Relaxed structures: I4/mmm WSi2(110) on R-3m Bi2Te3(0001)

1 cell of WSi2(110) on 1 of Bi2Te3(0001), with [1-1-1] along [1-210]; the film is strained by −2.4% and −3.0% in the plane and +0.7% along its normal. The learned potential PET-MAD placed the film on the substrate, for up to three pairs of terminations. DFT then relaxed up to 6 Å on each side of the interface, with the rest of the substrate held and the rest of the film rigid, and the same atoms of each slab alone.

The strained slab of I4/mmm WSi2(110) alone (12 Si and 6 W atoms), relaxed in r2SCAN+rVV10:
18
Lattice="4.3932 0 0 -2.1966 3.8046 0 0 0 25.6" pbc="T T F"
Si 0.039 0.006 7
Si 2.154 1.261 7
W -0.002 2.536 7.189
Si 3.294 1.901 9.333
Si 1.097 3.171 9.332
W 1.097 0.634 9.395
Si 2.2 1.27 11.645
Si 2.192 3.804 11.645
W -0.001 2.537 11.656
W 1.097 0.635 13.932
Si -1.096 1.904 13.932
Si 1.097 3.169 13.932
Si 2.203 1.272 16.231
W 0 2.539 16.152
Si 2.191 3.803 16.232
W 1.101 0.631 18.377
Si -1.078 1.912 18.569
Si 1.078 3.159 18.567
